Relaxed structures: I4/mmm SrGa4(112) on Fm-3m TiN(100)

1 cell of SrGa4(112) on 4 of TiN(100), with [1-10] along [011]; the film is strained by −2.9% and −3.9% in the plane and +2.8% along its normal. The learned potential PET-MAD placed the film on the substrate, for up to three pairs of terminations. DFT then relaxed up to 6 Å on each side of the interface, with the rest of the substrate held and the rest of the film rigid, and the same atoms of each slab alone.

The interface (20 Ga, 24 N, 5 Sr and 24 Ti atoms), relaxed in r2SCAN+rVV10:
73
Lattice="5.9858 0 0 0 5.9858 0 0 0 38.4" pbc="T T F"
N 0.001 0 6.774
N 2.994 0 6.774
N 0.001 2.993 6.774
N 2.994 2.993 6.774
Ti 1.496 1.494 6.956
Ti 4.489 1.494 6.956
Ti 1.496 4.487 6.956
Ti 4.489 4.487 6.956
N 1.496 1.495 8.937
N 4.489 1.495 8.937
N 1.496 4.488 8.937
N 4.489 4.488 8.937
Ti 2.991 2.991 8.957
Ti 5.984 2.991 8.957
Ti 2.991 5.984 8.957
Ti 5.984 5.984 8.957
Ti 1.494 1.496 11.037
Ti 4.487 1.496 11.037
Ti 1.494 4.489 11.037
Ti 4.487 4.489 11.037
N -0.001 2.992 11.067
N 2.992 2.992 11.067
N -0.001 5.984 11.067
N 2.992 5.984 11.067
N 1.494 1.488 13.139
N 4.487 1.487 13.14
N 1.494 4.476 13.147
Ti 2.995 2.987 13.187
Ti 5.98 2.987 13.187
N 4.487 4.478 13.151
Ti 2.993 5.97 13.181
Ti 5.982 5.97 13.181
Ti 1.494 1.465 15.254
Ti 4.487 1.465 15.259
N 2.992 2.976 15.288
N 5.982 2.976 15.288
Ti 1.494 4.489 15.27
Ti 4.487 4.476 15.278
N 2.993 5.964 15.288
N 5.981 5.964 15.288
N 1.494 1.488 17.334
N 4.487 1.473 17.323
Ti 0.014 2.946 17.3
Ti 2.974 2.946 17.3
Ti 0.003 5.982 17.335
Ti 2.985 5.981 17.335
N 1.494 4.434 17.353
N 4.487 4.459 17.502
Ga 1.494 5.496 19.818
Ga 3.184 1.332 20.155
Ga 5.788 1.33 20.154
Sr 4.486 4.33 20.264
Ga 1.491 3.154 20.63
Ga 4.49 0.805 22.439
Ga 0.106 2.703 22.932
Ga 2.883 2.701 22.922
Sr 1.494 5.693 23.066
Ga 4.482 4.58 23.565
Ga 1.512 2.279 25.157
Ga 5.921 4.191 25.749
Sr 4.489 1.208 25.759
Ga 3.059 4.204 25.769
Ga 1.479 0.129 26.362
Ga 4.504 3.862 27.95
Sr 1.502 2.725 28.42
Ga 0.13 5.728 28.601
Ga 2.876 5.722 28.585
Ga 4.488 1.637 29.03
Ga 1.518 5.255 30.921
Ga 3.226 1.106 31.314
Ga 5.792 1.11 31.291
Sr 4.506 4.084 31.343
Ga 1.517 2.857 31.701

The strained slab of I4/mmm SrGa4(112) alone (20 Ga and 5 Sr atoms), relaxed in r2SCAN+rVV10:
25
Lattice="5.9858 0 0 0 5.9858 0 0 0 25.6" pbc="T T F"
Ga 1.486 5.465 6.827
Ga 3.188 1.244 7.236
Ga 5.769 1.243 7.231
Sr 4.479 4.246 7.212
Ga 1.484 3.096 7.6
Ga 4.485 0.701 9.516
Ga 0.11 2.613 9.925
Ga 2.867 2.612 9.914
Sr 1.489 5.588 10.121
Ga 4.476 4.465 10.591
Ga 1.506 2.186 12.2
Sr 4.482 1.115 12.801
Ga 3.053 4.112 12.811
Ga 5.915 4.099 12.791
Ga 1.473 0.037 13.404
Ga 4.498 3.77 14.993
Sr 1.496 2.633 15.463
Ga 0.123 5.636 15.643
Ga 2.869 5.63 15.627
Ga 4.482 1.545 16.072
Ga 1.512 5.163 17.963
Ga 5.786 1.018 18.333
Ga 3.219 1.014 18.356
Sr 4.5 3.992 18.385
Ga 1.511 2.765 18.744
